Relaxed structures from a DFT study of these cases:
- butanethiol adsorbed on 4H-SiC(0001), with one OH on each top Si atom
- the reaction OH* + BuSH → SBu* + H2O (BuSH = butanethiol) on 4H-SiC(0001), with one OH on each top Si atom

They can include metastable forms and reference structures, such as a clean host or a free molecule. Learned potentials proposed many of the starting structures, and made any amorphous part.

A slab (C52H34O12SSi48), relaxed in r2SCAN+rVV10 with the first 36 atoms held:
147
Lattice="10.6518 0 0 -5.3259 9.2248 0 0 0 32.5" pbc="T T F"
H 0 0 6
H 5.326 0 6
H 2.663 1.538 6
H 7.989 1.538 6
H 0 3.075 6
H 5.326 3.075 6
H -2.663 4.613 6
H 2.663 4.613 6
H 0 6.15 6
H 5.326 6.15 6
H -2.663 7.688 6
H 2.663 7.688 6
C 0 0 7.098
C 5.326 0 7.098
C 2.663 1.537 7.098
C 7.989 1.537 7.098
C 0 3.075 7.098
C 5.326 3.075 7.098
C -2.663 4.612 7.098
C 2.663 4.612 7.098
C 0 6.15 7.098
C 5.326 6.15 7.098
C -2.663 7.687 7.098
C 2.663 7.687 7.098
Si 3.551 0 7.729
Si 8.876 0 7.729
Si 0.888 1.537 7.729
Si 6.214 1.537 7.729
Si -1.775 3.075 7.729
Si 3.551 3.075 7.729
Si 0.888 4.612 7.729
Si 6.214 4.612 7.729
Si -1.775 6.15 7.729
Si 3.551 6.15 7.729
Si -4.438 7.687 7.729
Si 0.888 7.687 7.729
C 3.551 0.001 9.616
C 8.877 0.001 9.617
C 0.888 1.536 9.617
C 6.214 1.536 9.617
C -1.775 3.076 9.617
C 3.551 3.076 9.617
C 0.888 4.611 9.617
C 6.214 4.611 9.617
C -1.775 6.151 9.617
C 3.551 6.151 9.616
C -4.438 7.687 9.617
C 0.888 7.685 9.617
Si 2.663 1.539 10.246
Si 7.99 1.539 10.247
Si 0 3.073 10.247
Si 5.326 3.073 10.246
Si -2.662 4.614 10.246
Si 2.663 4.614 10.246
Si 0 6.148 10.247
Si 5.326 6.148 10.246
Si -2.663 7.689 10.245
Si 2.664 7.688 10.246
Si -5.326 9.224 10.247
Si 0 9.223 10.245
C 2.664 1.542 12.128
C 7.99 1.542 12.13
C 0.001 3.07 12.131
C 5.326 3.071 12.128
C -2.662 4.616 12.129
C 2.664 4.617 12.128
C 0 6.145 12.131
C 5.326 6.146 12.128
C -2.663 7.692 12.128
C 2.664 7.691 12.128
C 0 9.22 12.127
C 5.326 9.221 12.131
Si 1.776 0.007 12.764
Si 7.102 0.005 12.762
Si 4.439 1.531 12.763
Si 9.765 1.532 12.769
Si 1.777 3.081 12.764
Si 7.101 3.081 12.764
Si -0.887 4.604 12.766
Si 4.439 4.606 12.763
Si -3.55 6.157 12.761
Si 1.776 6.156 12.763
Si -0.888 7.682 12.762
Si 4.439 7.682 12.765
C 1.781 0.018 14.655
C 7.107 0.015 14.65
C 4.445 1.52 14.653
C 9.769 1.523 14.664
C 1.783 3.092 14.654
C 7.106 3.091 14.655
C -0.882 4.593 14.661
C 4.445 4.596 14.654
C -3.545 6.168 14.65
C 1.781 6.166 14.655
C -0.883 7.672 14.654
C 4.444 7.671 14.658
Si 2.678 1.557 15.265
Si 7.998 1.555 15.266
Si 0.017 3.054 15.276
Si 5.338 3.055 15.265
Si -2.654 4.632 15.259
Si 2.677 4.632 15.263
Si 0.012 6.133 15.257
Si 5.339 6.131 15.262
Si -2.652 7.708 15.262
Si 2.675 7.707 15.266
Si -5.313 9.206 15.269
Si 0.014 9.206 15.262
O 2.791 1.63 16.913
O 8.079 1.614 16.912
O 0.182 2.998 16.915
O 5.436 2.98 16.914
O -2.58 4.729 16.912
O 2.79 4.714 16.911
O 0.109 6.069 16.907
O 5.454 6.052 16.911
O -2.556 7.777 16.912
O 2.772 7.782 16.914
O -5.194 9.136 16.916
O 0.133 9.14 16.91
H 7.253 1.921 17.319
H 1.993 1.996 17.328
H 4.632 2.622 17.323
H 1.994 5.081 17.326
H 7.264 5.122 17.287
H 4.659 5.688 17.33
H -0.712 5.755 17.318
H -3.358 8.145 17.317
H 1.983 8.175 17.32
H -0.668 8.811 17.348
H -0.557 2.656 17.445
H 4.652 8.817 17.35
H 8.511 3.582 18.796
H 0.292 4.648 19.105
H -1.805 6.079 19.188
H 0.444 7.17 19.209
H -1.651 8.599 19.315
S -1.454 3.192 19.886
C -0.38 4.663 19.966
H 5.043 0.137 20.134
C -1.135 5.982 20.052
C -0.199 7.187 20.096
C -0.96 8.506 20.157
H 0.232 4.511 20.858
H -1.781 5.972 20.935
H 0.465 7.102 20.963
H -1.555 8.574 21.07

A slab (C52H34O12SSi48), relaxed in r2SCAN+rVV10 with the first 36 atoms held:
147
Lattice="10.6518 0 0 -5.3259 9.2248 0 0 0 32.5" pbc="T T F"
H 0 0 6
H 5.326 0 6
H 2.663 1.538 6
H 7.989 1.538 6
H 0 3.075 6
H 5.326 3.075 6
H -2.663 4.613 6
H 2.663 4.613 6
H 0 6.15 6
H 5.326 6.15 6
H -2.663 7.688 6
H 2.663 7.688 6
C 0 0 7.098
C 5.326 0 7.098
C 2.663 1.537 7.098
C 7.989 1.537 7.098
C 0 3.075 7.098
C 5.326 3.075 7.098
C -2.663 4.612 7.098
C 2.663 4.612 7.098
C 0 6.15 7.098
C 5.326 6.15 7.098
C -2.663 7.687 7.098
C 2.663 7.687 7.098
Si 3.551 0 7.729
Si 8.876 0 7.729
Si 0.888 1.537 7.729
Si 6.214 1.537 7.729
Si -1.775 3.075 7.729
Si 3.551 3.075 7.729
Si 0.888 4.612 7.729
Si 6.214 4.612 7.729
Si -1.775 6.15 7.729
Si 3.551 6.15 7.729
Si -4.438 7.687 7.729
Si 0.888 7.687 7.729
C 3.551 0.001 9.617
C 8.876 0.001 9.617
C 0.888 1.536 9.616
C 6.214 1.536 9.617
C -1.775 3.075 9.617
C 3.551 3.077 9.617
C 0.888 4.611 9.617
C 6.214 4.611 9.616
C -1.775 6.151 9.617
C 3.551 6.151 9.617
C -4.438 7.686 9.616
C 0.888 7.686 9.617
Si 2.663 1.54 10.245
Si 7.989 1.538 10.247
Si 0 3.073 10.246
Si 5.326 3.074 10.246
Si -2.663 4.614 10.245
Si 2.663 4.614 10.247
Si 0.001 6.148 10.246
Si 5.326 6.148 10.245
Si -2.663 7.689 10.245
Si 2.663 7.689 10.248
Si -5.326 9.223 10.245
Si 0.001 9.223 10.247
C 2.663 1.543 12.127
C 7.988 1.541 12.132
C 0 3.07 12.129
C 5.326 3.072 12.128
C -2.662 4.616 12.128
C 2.663 4.618 12.131
C 0.002 6.145 12.129
C 5.326 6.145 12.128
C -2.663 7.692 12.127
C 2.663 7.692 12.131
C 0.001 9.221 12.131
C 5.326 9.221 12.127
Si 1.776 0.007 12.761
Si 7.102 0.005 12.771
Si 4.438 1.533 12.761
Si 9.764 1.531 12.764
Si 1.775 3.081 12.764
Si 7.101 3.081 12.764
Si -0.887 4.605 12.763
Si 4.438 4.607 12.765
Si -3.551 6.156 12.761
Si 1.776 6.157 12.768
Si -0.888 7.68 12.761
Si 4.439 7.681 12.763
C 4.442 1.524 14.65
C -0.883 7.668 14.649
C 1.782 0.018 14.651
C 7.106 0.015 14.67
C 9.769 1.519 14.656
C 1.78 3.092 14.655
C 7.106 3.092 14.655
C -0.882 4.594 14.655
C 4.444 4.597 14.658
C -3.545 6.166 14.652
C 1.781 6.169 14.663
C 4.445 7.67 14.651
Si 2.675 1.557 15.263
Si 8.001 1.559 15.269
Si 0.012 3.054 15.265
Si 5.338 3.055 15.264
Si -2.651 4.632 15.261
Si 2.675 4.631 15.269
Si 0.01 6.13 15.263
Si 5.339 6.132 15.264
Si -2.652 7.707 15.256
Si 2.68 7.706 15.279
Si -5.312 9.204 15.263
Si 0.004 9.206 15.259
O 2.774 1.63 16.913
O 8.096 1.652 16.919
O 0.116 2.978 16.914
O 5.45 2.975 16.912
O -2.552 4.709 16.912
O 2.778 4.694 16.917
O 0.098 6.042 16.914
O 5.463 6.059 16.911
O -2.548 7.785 16.905
O 2.872 7.751 16.914
O -5.203 9.13 16.91
O 0.044 9.132 16.905
H 1.978 2.009 17.32
H 7.331 2.108 17.305
H -0.674 2.593 17.325
H 4.651 2.62 17.332
H 1.977 5.045 17.335
H 7.302 5.085 17.318
H -0.695 5.638 17.303
H 4.653 5.741 17.341
H -3.351 8.146 17.317
H -0.768 8.743 17.272
H 4.665 8.732 17.324
H 2.154 8.056 17.491
H 6.451 0.454 18.83
H -0.016 7.28 19.062
H 3.93 0.146 19.266
H -3.895 9.161 19.317
H -2.474 7.075 19.382
S 1.526 8.937 19.876
C 0.022 7.908 19.955
C -1.268 8.693 20.119
C -2.485 7.778 20.221
C -3.795 8.556 20.223
H 5.994 7.891 20.276
H 0.185 7.249 20.811
H 4.126 0.108 21.005
H 1.481 0.013 21.075
H -2.409 7.173 21.131

A slab (C52H34O12SSi48), relaxed in r2SCAN+rVV10 with the first 36 atoms held:
147
Lattice="10.6518 0 0 -5.3259 9.2248 0 0 0 32.5" pbc="T T F"
H 0 0 6
H 5.326 0 6
H 2.663 1.538 6
H 7.989 1.538 6
H 0 3.075 6
H 5.326 3.075 6
H -2.663 4.613 6
H 2.663 4.613 6
H 0 6.15 6
H 5.326 6.15 6
H -2.663 7.688 6
H 2.663 7.688 6
C 0 0 7.098
C 5.326 0 7.098
C 2.663 1.537 7.098
C 7.989 1.537 7.098
C 0 3.075 7.098
C 5.326 3.075 7.098
C -2.663 4.612 7.098
C 2.663 4.612 7.098
C 0 6.15 7.098
C 5.326 6.15 7.098
C -2.663 7.687 7.098
C 2.663 7.687 7.098
Si 3.551 0 7.729
Si 8.876 0 7.729
Si 0.888 1.537 7.729
Si 6.214 1.537 7.729
Si -1.775 3.075 7.729
Si 3.551 3.075 7.729
Si 0.888 4.612 7.729
Si 6.214 4.612 7.729
Si -1.775 6.15 7.729
Si 3.551 6.15 7.729
Si -4.438 7.687 7.729
Si 0.888 7.687 7.729
C 3.551 0.001 9.616
C 8.877 0.001 9.617
C 0.888 1.536 9.617
C 6.214 1.536 9.617
C -1.775 3.076 9.617
C 3.551 3.076 9.617
C 0.888 4.611 9.617
C 6.214 4.611 9.617
C -1.775 6.151 9.617
C 3.551 6.151 9.616
C -4.438 7.687 9.618
C 0.888 7.685 9.617
Si 0 -0.001 10.248
Si 2.664 1.538 10.245
Si 7.99 1.539 10.247
Si 0 3.073 10.247
Si 5.327 3.073 10.245
Si -2.662 4.614 10.247
Si 2.664 4.614 10.245
Si 0 6.148 10.246
Si 5.327 6.148 10.246
Si -2.663 7.689 10.246
Si 2.664 7.688 10.245
Si 0 9.223 10.245
C 2.664 1.541 12.127
C 7.99 1.542 12.131
C 0 3.07 12.131
C 5.327 3.07 12.128
C -2.662 4.617 12.13
C 2.664 4.617 12.127
C 0 6.144 12.13
C 5.327 6.145 12.129
C -2.663 7.692 12.13
C 2.664 7.691 12.128
C 0 9.219 12.127
C 5.326 9.222 12.132
Si 1.775 0.006 12.765
Si 7.101 0.005 12.762
Si 4.44 1.53 12.761
Si 9.764 1.532 12.772
Si 1.777 3.081 12.76
Si 7.102 3.081 12.765
Si -0.887 4.605 12.767
Si 4.439 4.606 12.762
Si -3.55 6.156 12.765
Si 1.775 6.156 12.763
Si -0.887 7.68 12.763
Si 4.439 7.681 12.764
C 7.106 0.014 14.649
C 1.783 3.092 14.645
C 1.781 0.018 14.658
C 4.446 1.519 14.653
C 9.768 1.523 14.671
C 7.106 3.092 14.656
C -0.881 4.594 14.66
C 4.444 4.596 14.653
C -3.544 6.166 14.658
C 1.78 6.167 14.655
C -0.883 7.67 14.655
C 4.444 7.67 14.656
Si 2.677 1.56 15.257
Si 7.993 1.554 15.271
Si 0.018 3.058 15.274
Si 5.337 3.055 15.262
Si -2.65 4.63 15.267
Si 2.675 4.632 15.258
Si 0.012 6.131 15.266
Si 5.338 6.13 15.264
Si -2.65 7.707 15.264
Si 2.675 7.707 15.262
Si -5.314 9.206 15.269
Si 0.013 9.204 15.262
O 8.041 1.604 16.914
O 2.766 1.657 16.907
O 0.222 3.018 16.906
O 5.436 2.982 16.912
O -2.536 4.701 16.914
O 2.779 4.72 16.909
O 0.115 6.067 16.916
O 5.434 6.053 16.914
O -2.544 7.786 16.914
O 2.777 7.788 16.913
O -5.222 9.109 16.92
O 0.106 9.126 16.912
H 7.251 2.014 17.301
H 1.989 2.113 17.274
H 4.641 2.604 17.322
H 7.316 5.043 17.342
H 1.978 5.097 17.307
H -0.681 5.7 17.331
H 4.632 5.683 17.316
H -3.348 8.144 17.324
H 1.983 8.176 17.315
H -0.681 8.725 17.312
H 4.635 8.701 17.301
H -0.51 2.805 17.515
H 1.023 1.023 19.02
H 1.635 3.421 19.148
H 9.2 1.089 19.251
H 4.038 4.141 19.272
H 3.472 1.697 19.399
S -0.922 2.193 19.801
C 0.804 1.6 19.92
C 1.738 2.794 20.041
C 3.197 2.382 20.209
C 4.13 3.587 20.209
H 5.173 3.291 20.323
H 0.899 0.945 20.788
H 1.434 3.417 20.89
H 3.884 4.271 21.025
H 3.312 1.82 21.142

A slab (C52H34O12SSi48), relaxed in r2SCAN+rVV10 with the first 36 atoms held:
147
Lattice="10.6518 0 0 -5.3259 9.2248 0 0 0 32.5" pbc="T T F"
H 0 0 6
H 5.326 0 6
H 2.663 1.538 6
H 7.989 1.538 6
H 0 3.075 6
H 5.326 3.075 6
H -2.663 4.613 6
H 2.663 4.613 6
H 0 6.15 6
H 5.326 6.15 6
H -2.663 7.688 6
H 2.663 7.688 6
C 0 0 7.098
C 5.326 0 7.098
C 2.663 1.537 7.098
C 7.989 1.537 7.098
C 0 3.075 7.098
C 5.326 3.075 7.098
C -2.663 4.612 7.098
C 2.663 4.612 7.098
C 0 6.15 7.098
C 5.326 6.15 7.098
C -2.663 7.687 7.098
C 2.663 7.687 7.098
Si 3.551 0 7.729
Si 8.876 0 7.729
Si 0.888 1.537 7.729
Si 6.214 1.537 7.729
Si -1.775 3.075 7.729
Si 3.551 3.075 7.729
Si 0.888 4.612 7.729
Si 6.214 4.612 7.729
Si -1.775 6.15 7.729
Si 3.551 6.15 7.729
Si -4.438 7.687 7.729
Si 0.888 7.687 7.729
C 3.551 0.001 9.617
C 8.877 0.001 9.616
C 0.888 1.537 9.617
C 6.214 1.536 9.617
C -1.775 3.076 9.617
C 3.551 3.076 9.616
C 0.887 4.611 9.617
C 6.214 4.611 9.617
C -1.775 6.151 9.617
C 3.551 6.151 9.616
C -4.438 7.686 9.617
C 0.888 7.685 9.617
Si 2.663 1.539 10.246
Si 7.989 1.538 10.246
Si 0 3.074 10.248
Si 5.326 3.073 10.245
Si -2.662 4.614 10.247
Si 2.663 4.614 10.245
Si 0 6.148 10.248
Si 5.326 6.148 10.245
Si -2.662 7.689 10.246
Si 2.663 7.689 10.246
Si -5.326 9.223 10.246
Si 0 9.222 10.247
C 2.663 1.543 12.129
C 7.989 1.54 12.128
C 0 3.072 12.132
C 5.326 3.07 12.126
C -2.662 4.617 12.131
C 2.663 4.616 12.128
C 0 6.145 12.132
C 5.326 6.145 12.127
C -2.662 7.693 12.129
C 2.663 7.692 12.128
C 0 9.219 12.131
C 5.327 9.221 12.129
Si 1.776 0.007 12.764
Si 7.101 0.006 12.765
Si 4.438 1.531 12.763
Si 9.764 1.531 12.764
Si 1.775 3.082 12.765
Si 7.101 3.079 12.761
Si -0.887 4.608 12.772
Si 4.439 4.605 12.761
Si -3.551 6.157 12.761
Si 1.777 6.156 12.763
Si -0.887 7.68 12.768
Si 4.439 7.681 12.762
C 7.105 3.088 14.649
C -3.546 6.169 14.65
C 1.781 0.018 14.655
C 7.106 0.016 14.658
C 4.443 1.521 14.654
C 9.77 1.521 14.656
C 1.78 3.093 14.658
C -0.883 4.598 14.671
C 4.445 4.595 14.651
C 1.783 6.166 14.651
C -0.882 7.669 14.663
C 4.444 7.671 14.653
Si 2.675 1.559 15.264
Si 8.001 1.557 15.263
Si 0.011 3.055 15.271
Si 5.338 3.055 15.261
Si -2.659 4.63 15.259
Si 2.677 4.633 15.262
Si 0.017 6.133 15.278
Si 5.337 6.13 15.257
Si -2.652 7.707 15.263
Si 2.677 7.705 15.264
Si -5.314 9.205 15.262
Si 0.012 9.207 15.268
O 2.781 1.633 16.914
O 8.114 1.637 16.912
O 0.106 2.962 16.921
O 5.434 2.979 16.912
O -2.625 4.7 16.904
O 2.787 4.708 16.91
O 5.438 6.047 16.908
O 0.215 6.097 16.913
O -2.563 7.791 16.914
O 2.801 7.779 16.912
O -5.212 9.127 16.913
O 0.113 9.148 16.917
H 1.991 2.015 17.328
H 7.314 1.992 17.331
H -0.664 2.516 17.307
H 4.642 2.586 17.313
H 2.002 5.105 17.323
H 7.215 5.09 17.268
H 4.638 5.672 17.313
H 1.99 8.091 17.342
H -3.355 8.196 17.304
H -0.689 8.802 17.337
H 4.642 8.752 17.32
H -0.522 5.871 17.503
H -1.498 4.268 18.833
H -2.949 6.518 19.077
H 6.603 4.279 19.216
H 4.083 4.2 19.268
H 5.232 6.416 19.501
S -1.193 5.073 19.865
C -2.825 5.884 19.956
C 6.66 4.922 20.103
C 4.14 4.706 20.235
C 5.333 5.654 20.282
H 3.199 5.235 20.388
H -2.755 6.541 20.827
H 4.221 3.938 21.007
H 6.838 4.254 20.951
H 5.344 6.193 21.235

A slab (C52H34O12SSi48), relaxed in r2SCAN+rVV10 with the first 36 atoms held:
147
Lattice="10.6518 0 0 -5.3259 9.2248 0 0 0 32.5" pbc="T T F"
H 0 0 6
H 5.326 0 6
H 2.663 1.538 6
H 7.989 1.538 6
H 0 3.075 6
H 5.326 3.075 6
H -2.663 4.613 6
H 2.663 4.613 6
H 0 6.15 6
H 5.326 6.15 6
H -2.663 7.688 6
H 2.663 7.688 6
C 0 0 7.098
C 5.326 0 7.098
C 2.663 1.537 7.098
C 7.989 1.537 7.098
C 0 3.075 7.098
C 5.326 3.075 7.098
C -2.663 4.612 7.098
C 2.663 4.612 7.098
C 0 6.15 7.098
C 5.326 6.15 7.098
C -2.663 7.687 7.098
C 2.663 7.687 7.098
Si 3.551 0 7.729
Si 8.876 0 7.729
Si 0.888 1.537 7.729
Si 6.214 1.537 7.729
Si -1.775 3.075 7.729
Si 3.551 3.075 7.729
Si 0.888 4.612 7.729
Si 6.214 4.612 7.729
Si -1.775 6.15 7.729
Si 3.551 6.15 7.729
Si -4.438 7.687 7.729
Si 0.888 7.687 7.729
C 3.551 0.001 9.617
C 8.877 0.001 9.616
C 0.888 1.537 9.617
C 6.214 1.536 9.617
C -1.775 3.076 9.617
C 3.551 3.076 9.616
C 0.888 4.611 9.617
C 6.214 4.611 9.617
C -1.775 6.151 9.617
C 3.551 6.151 9.616
C -4.437 7.686 9.617
C 0.888 7.686 9.617
Si 2.663 1.539 10.246
Si 7.989 1.538 10.246
Si 0 3.074 10.247
Si 5.326 3.073 10.245
Si -2.662 4.614 10.247
Si 2.663 4.614 10.245
Si 0 6.148 10.247
Si 5.326 6.148 10.245
Si -2.662 7.689 10.246
Si 2.663 7.689 10.246
Si -5.325 9.223 10.245
Si 0 9.222 10.247
C 2.664 1.543 12.129
C 7.99 1.541 12.129
C 0 3.072 12.132
C 5.326 3.069 12.127
C -2.661 4.617 12.13
C 2.664 4.617 12.128
C 0.001 6.145 12.132
C 5.326 6.145 12.127
C -2.661 7.693 12.129
C 2.663 7.692 12.128
C 0 9.219 12.131
C 5.327 9.221 12.128
Si 1.776 0.007 12.763
Si 7.102 0.006 12.765
Si 4.439 1.531 12.764
Si 9.765 1.531 12.763
Si 1.776 3.082 12.765
Si 7.101 3.08 12.762
Si -0.887 4.607 12.77
Si 4.439 4.605 12.761
Si -3.55 6.157 12.761
Si 1.777 6.156 12.764
Si -0.886 7.679 12.769
Si 4.439 7.681 12.761
C -3.545 6.169 14.649
C 1.781 0.019 14.655
C 7.107 0.016 14.658
C 4.444 1.52 14.656
C 9.77 1.52 14.655
C 1.781 3.094 14.657
C 7.106 3.089 14.651
C -0.883 4.596 14.668
C 4.445 4.594 14.651
C 1.782 6.167 14.653
C -0.881 7.668 14.664
C 4.444 7.671 14.652
Si 2.675 1.559 15.265
Si 8.001 1.557 15.264
Si 0.012 3.053 15.267
Si 5.338 3.055 15.264
Si -2.658 4.631 15.26
Si 2.677 4.634 15.265
Si 0.016 6.129 15.278
Si 5.338 6.13 15.254
Si -2.652 7.707 15.263
Si 2.677 7.705 15.264
Si -5.314 9.204 15.262
Si 0.013 9.206 15.269
O 2.779 1.634 16.914
O 8.113 1.638 16.913
O 0.109 2.962 16.916
O 5.439 2.983 16.913
O -2.612 4.708 16.907
O 2.789 4.708 16.913
O 0.192 6.075 16.917
O 5.443 6.054 16.903
O -2.568 7.797 16.913
O 2.798 7.78 16.912
O -5.216 9.129 16.913
O 0.118 9.138 16.917
H 1.99 2.019 17.327
H 7.312 1.993 17.33
H -0.658 2.513 17.306
H 4.641 2.613 17.323
H 2.003 5.099 17.329
H 7.231 5.101 17.276
H 4.64 5.701 17.319
H 1.991 8.105 17.34
H -3.361 8.203 17.301
H -0.682 8.785 17.335
H 4.639 8.752 17.318
H -0.513 5.691 17.462
H -1.615 4.072 18.873
H -2.41 6.594 19.021
H 5.828 7.118 19.212
H 6.579 4.716 19.335
H 4.12 5.253 19.403
S -1.131 4.764 19.919
C -2.464 6.009 19.941
C 6.793 5.436 20.134
C 5.725 6.527 20.128
C 4.314 5.961 20.214
H 3.561 6.748 20.154
H -2.203 6.675 20.768
H 5.902 7.213 20.963
H 6.753 4.869 21.07
H 4.161 5.422 21.152

A slab (C52H34O12SSi48), relaxed in r2SCAN+rVV10 with the first 36 atoms held:
147
Lattice="10.6518 0 0 -5.3259 9.2248 0 0 0 32.5" pbc="T T F"
H 0 0 6
H 5.326 0 6
H 2.663 1.538 6
H 7.989 1.538 6
H 0 3.075 6
H 5.326 3.075 6
H -2.663 4.613 6
H 2.663 4.613 6
H 0 6.15 6
H 5.326 6.15 6
H -2.663 7.688 6
H 2.663 7.688 6
C 0 0 7.098
C 5.326 0 7.098
C 2.663 1.537 7.098
C 7.989 1.537 7.098
C 0 3.075 7.098
C 5.326 3.075 7.098
C -2.663 4.612 7.098
C 2.663 4.612 7.098
C 0 6.15 7.098
C 5.326 6.15 7.098
C -2.663 7.687 7.098
C 2.663 7.687 7.098
Si 3.551 0 7.729
Si 8.876 0 7.729
Si 0.888 1.537 7.729
Si 6.214 1.537 7.729
Si -1.775 3.075 7.729
Si 3.551 3.075 7.729
Si 0.888 4.612 7.729
Si 6.214 4.612 7.729
Si -1.775 6.15 7.729
Si 3.551 6.15 7.729
Si -4.438 7.687 7.729
Si 0.888 7.687 7.729
C 3.551 0.001 9.617
C 8.877 0.001 9.616
C 0.887 1.537 9.618
C 6.214 1.535 9.616
C -1.775 3.076 9.617
C 3.551 3.075 9.616
C 0.887 4.611 9.617
C 6.215 4.611 9.617
C -1.775 6.151 9.617
C 3.551 6.151 9.616
C -4.437 7.686 9.617
C 0.888 7.686 9.617
Si 2.663 1.539 10.246
Si 7.989 1.538 10.245
Si -0.001 3.075 10.249
Si 5.326 3.073 10.244
Si -2.662 4.614 10.247
Si 2.663 4.613 10.244
Si 0 6.148 10.248
Si 5.327 6.148 10.245
Si -2.662 7.689 10.247
Si 2.664 7.689 10.245
Si -5.325 9.223 10.246
Si 0 9.222 10.246
C 2.663 1.542 12.129
C 7.99 1.54 12.127
C -0.001 3.073 12.134
C 5.326 3.07 12.125
C -2.662 4.617 12.132
C 2.664 4.615 12.126
C 0 6.145 12.132
C 5.327 6.146 12.128
C -2.662 7.692 12.131
C 2.664 7.692 12.127
C -5.325 9.221 12.129
C 0 9.219 12.13
Si 1.776 0.006 12.765
Si 7.101 0.005 12.764
Si 4.438 1.531 12.762
Si 9.765 1.531 12.764
Si 1.776 3.082 12.764
Si 7.101 3.079 12.759
Si -0.888 4.609 12.775
Si 4.439 4.605 12.76
Si -3.551 6.156 12.764
Si 1.778 6.155 12.761
Si -0.887 7.681 12.768
Si 4.439 7.682 12.762
C 7.106 3.087 14.645
C 1.786 6.164 14.645
C 1.782 0.016 14.659
C 7.106 0.014 14.656
C 4.443 1.522 14.653
C 9.77 1.521 14.655
C 1.781 3.092 14.656
C -0.884 4.603 14.679
C 4.446 4.595 14.65
C -3.546 6.167 14.655
C -0.881 7.672 14.662
C 4.445 7.672 14.653
Si 2.676 1.558 15.264
Si 8 1.556 15.259
Si 0.012 3.057 15.265
Si 5.339 3.055 15.258
Si -2.661 4.627 15.269
Si 2.678 4.633 15.261
Si 0.022 6.141 15.276
Si 5.336 6.131 15.259
Si -2.65 7.705 15.267
Si 2.677 7.705 15.262
Si -5.313 9.206 15.267
Si 0.012 9.21 15.268
O 2.783 1.636 16.913
O 8.101 1.638 16.908
O 0.115 2.964 16.912
O 5.44 2.985 16.908
O -2.659 4.672 16.918
O 2.776 4.717 16.91
O 0.256 6.116 16.905
O 5.433 6.05 16.91
O -2.536 7.774 16.916
O 2.802 7.782 16.909
O -5.209 9.128 16.916
O 0.115 9.157 16.917
H 1.986 2.007 17.323
H 7.298 2.003 17.313
H -0.686 2.59 17.313
H 4.643 2.616 17.319
H 7.139 4.993 17.257
H 1.999 5.154 17.296
H 4.624 5.696 17.314
H -3.337 8.118 17.34
H 1.987 8.083 17.34
H -0.697 8.847 17.345
H 4.646 8.762 17.332
H -0.47 6.14 17.55
H -2.057 5.499 18.881
H 0.361 4.235 19.046
H 8.746 0.535 19.19
H 0.3 1.733 19.24
H 8.802 3.068 19.157
S -1.205 5.887 19.846
C -0.284 4.311 19.923
C -1.182 3.089 20.026
C 9.365 0.557 20.091
C -0.386 1.786 20.092
H 4.623 8.86 20.123
H 0.355 4.404 20.805
H -1.827 3.179 20.905
H 8.695 0.557 20.954
H 0.241 1.79 20.99
